Relaxed point defects in MgAgVO4 (Pnma)

Each is one defect in a periodic cell, named by the atoms that it adds and removes. Nearby atoms may have rearranged, and its site needn't be the most stable one. Unless it was free, the lattice is the bulk crystal's, which may come from another functional.

Li in place of one Mg atom (Ag16LiMg15O64V16, charge +1), loosely relaxed in r2SCAN:
112
Lattice="9.4097 -6.7034 0 -9.4097 -6.7034 0 0 -6.7034 -10.6302" pbc="T T T"
Ag 6.166 -15.124 -10.628
V -3.046 -11.797 -10.492
V 6.304 -11.687 -10.516
Mg -0.173 -10.181 -10.542
O -8.062 -14.183 -10.447
O -1.368 -18.215 -10.34
O -1.285 -11.813 -10.273
O 5.816 -13.08 -9.66
O -3.692 -10.47 -9.653
O 5.571 -10.394 -9.676
O -3.597 -13.151 -9.63
O -1.054 -15.103 -9.505
O -1.173 -8.724 -9.46
O 1.063 -6.823 -9.171
O 3.598 -15.102 -9.095
O -5.739 -15.014 -9.054
O 1.161 -10.44 -9.085
O 1.067 -17.32 -8.995
O 1.102 -13.135 -8.948
O -5.965 -11.879 -8.392
V -7.692 -12.001 -8.275
O 3.455 -11.8 -8.254
V 1.696 -11.782 -8.123
Ag 1.414 -15.233 -7.978
Mg 4.675 -13.518 -8.044
Ag 8.036 -11.781 -8.037
Mg -4.601 -13.458 -7.91
Ag -1.413 -11.772 -7.947
Mg 4.78 -10.171 -7.851
Mg -4.699 -10.129 -7.942
V -1.623 -15.124 -7.842
Ag 1.424 -8.685 -7.789
V -1.708 -8.486 -7.844
O -3.388 -15.171 -7.63
O -3.476 -8.46 -7.646
O -1.055 -7.093 -7.084
O -0.95 -16.453 -7.013
O -1.055 -13.779 -6.976
O -1.088 -9.778 -6.924
O -3.653 -11.764 -6.845
O 5.853 -11.696 -6.841
O 1.192 -5.44 -6.679
O 1.09 -11.775 -6.479
O 3.672 -13.822 -6.31
O -5.882 -9.807 -6.337
O 3.687 -7.096 -6.272
O 3.648 -9.767 -6.228
O 1.253 -15.048 -5.61
O 1.283 -8.388 -5.588
V -6.396 -8.434 -5.457
V 3.055 -8.406 -5.392
Mg -0.027 -6.749 -5.351
Mg 0.026 -13.357 -5.289
Ag -6.171 -11.794 -5.295
Ag 3.294 -11.83 -5.31
Mg -0.05 -10.024 -5.257
Ag -3.328 -8.369 -5.333
Ag 6.127 -8.331 -5.315
Mg -0.14 -16.564 -5.169
V -3.048 -11.725 -5.184
V 6.449 -11.708 -5.2
O -1.278 -11.73 -4.986
O -1.19 -4.997 -5.038
O -3.651 -13.045 -4.303
O -3.666 -10.385 -4.346
O 5.865 -10.369 -4.33
O -3.568 -6.346 -4.343
O -1.097 -15.009 -4.185
O -1.107 -8.345 -4.227
O -5.799 -8.431 -3.81
O 1.118 -10.378 -3.697
O 3.646 -8.371 -3.746
O 1.066 -6.353 -3.68
O 1.046 -3.668 -3.634
O 1.089 -13.074 -3.543
O 3.488 -11.696 -2.979
O 3.404 -4.998 -2.96
V 1.717 -11.675 -2.786
V 1.638 -5.027 -2.787
Ag -1.497 -11.607 -2.682
Mg -4.801 -9.996 -2.671
Mg 4.731 -9.995 -2.699
Mg -4.602 -6.614 -2.651
Ag -1.389 -4.92 -2.66
Ag -7.928 -8.369 -2.571
Ag 1.42 -8.355 -2.649
V -1.701 -8.33 -2.573
Mg 4.703 -6.653 -2.607
V 7.751 -8.296 -2.511
O -3.473 -8.378 -2.332
O 5.99 -8.357 -2.311
O -1.144 -13.607 -1.743
O -1.037 -9.64 -1.73
O -1.111 -6.992 -1.713
O -0.911 -2.882 -1.652
O -3.71 -11.655 -1.535
O -3.567 -5.041 -1.535
O 1.141 -11.506 -1.154
O 1.028 -5.08 -1.146
O 3.689 -9.622 -1.02
O -6.234 -9.518 -1.042
O 3.612 -6.957 -0.928
O -5.58 -6.937 -0.922
Li -0.111 -12.893 -0.343
O 1.269 -8.378 -0.323
V 3.035 -8.333 -0.125
Ag -6.102 -4.891 -0.062
Mg -0.005 -9.993 -0.023
Ag -3.246 -8.452 -0.016
V -6.319 -8.147 -0.021
Mg 0.004 -6.727 -0.018
Ag 3.237 -4.904 -0.002
